Relaxed structures: Fm-3m Al(100) on Fm-3m HoS(100)

17 cells of Al(100) on 9 of HoS(100), with [053] along [011]; the film is strained by −0.2% and −0.2% in the plane and +0.3% along its normal. The learned potential PET-MAD placed the film on the substrate, for up to three pairs of terminations. DFT then relaxed up to 6 Å on each side of the interface, with the rest of the substrate held and the rest of the film rigid, and the same atoms of each slab alone.

The strained slab of Fm-3m Al(100) alone (Al102), relaxed in r2SCAN+rVV10:
102
Lattice="11.5765 0 0 0 11.5765 0 0 0 24" pbc="T T F"
Al 8.632 0.17 6.868
Al 11.356 0.851 6.869
Al 2.503 1.532 6.868
Al 5.227 2.213 6.869
Al 7.951 2.894 6.869
Al 10.675 3.575 6.868
Al 1.823 4.256 6.868
Al 4.546 4.937 6.869
Al 7.27 5.618 6.868
Al 9.994 6.299 6.868
Al 1.142 6.98 6.868
Al 3.865 7.661 6.869
Al 6.589 8.342 6.869
Al 9.313 9.023 6.869
Al 0.461 9.704 6.869
Al 3.185 10.385 6.868
Al 5.908 11.065 6.868
Al 4.206 0.51 8.948
Al 6.93 1.191 8.948
Al 9.654 1.872 8.948
Al 0.801 2.553 8.948
Al 3.525 3.234 8.948
Al 6.249 3.915 8.948
Al 8.973 4.596 8.948
Al 0.12 5.277 8.948
Al 2.844 5.958 8.948
Al 5.568 6.639 8.948
Al 8.292 7.32 8.948
Al 11.016 8.001 8.948
Al 2.163 8.682 8.948
Al 4.887 9.363 8.948
Al 7.611 10.044 8.948
Al 10.335 10.725 8.948
Al 1.482 11.406 8.948
Al 8.633 0.17 11.015
Al 11.357 0.851 11.015
Al 2.504 1.532 11.015
Al 5.228 2.213 11.015
Al 7.952 2.894 11.015
Al 10.676 3.575 11.015
Al 1.823 4.256 11.015
Al 4.547 4.937 11.015
Al 7.271 5.618 11.015
Al 9.995 6.299 11.015
Al 1.142 6.98 11.015
Al 3.866 7.661 11.015
Al 6.59 8.342 11.015
Al 9.314 9.023 11.015
Al 0.461 9.704 11.015
Al 3.185 10.384 11.015
Al 5.909 11.065 11.015
Al 4.207 0.511 13.012
Al 6.931 1.191 13.012
Al 9.655 1.872 13.012
Al 0.802 2.553 13.012
Al 3.526 3.234 13.012
Al 6.25 3.915 13.012
Al 8.974 4.596 13.012
Al 0.121 5.277 13.012
Al 2.845 5.958 13.012
Al 5.569 6.639 13.012
Al 8.293 7.32 13.012
Al 11.017 8.001 13.012
Al 2.164 8.682 13.012
Al 4.888 9.363 13.012
Al 7.612 10.044 13.012
Al 10.335 10.725 13.012
Al 1.483 11.406 13.012
Al 8.63 0.169 15.028
Al 11.354 0.85 15.028
Al 2.501 1.531 15.028
Al 5.225 2.212 15.028
Al 7.949 2.893 15.028
Al 10.673 3.574 15.028
Al 1.82 4.255 15.028
Al 4.544 4.936 15.028
Al 7.268 5.617 15.028
Al 9.992 6.298 15.028
Al 1.139 6.978 15.028
Al 3.863 7.659 15.028
Al 6.587 8.34 15.028
Al 9.311 9.021 15.028
Al 0.458 9.702 15.028
Al 3.182 10.383 15.028
Al 5.906 11.064 15.028
Al 4.204 0.508 17.06
Al 6.928 1.189 17.06
Al 9.652 1.87 17.06
Al 0.799 2.551 17.06
Al 3.523 3.232 17.06
Al 6.247 3.913 17.06
Al 8.971 4.594 17.06
Al 0.118 5.275 17.06
Al 2.842 5.956 17.06
Al 5.566 6.637 17.06
Al 8.29 7.318 17.06
Al 11.014 7.999 17.06
Al 2.161 8.68 17.06
Al 4.885 9.361 17.06
Al 7.609 10.042 17.06
Al 10.333 10.723 17.06
Al 1.48 11.404 17.06
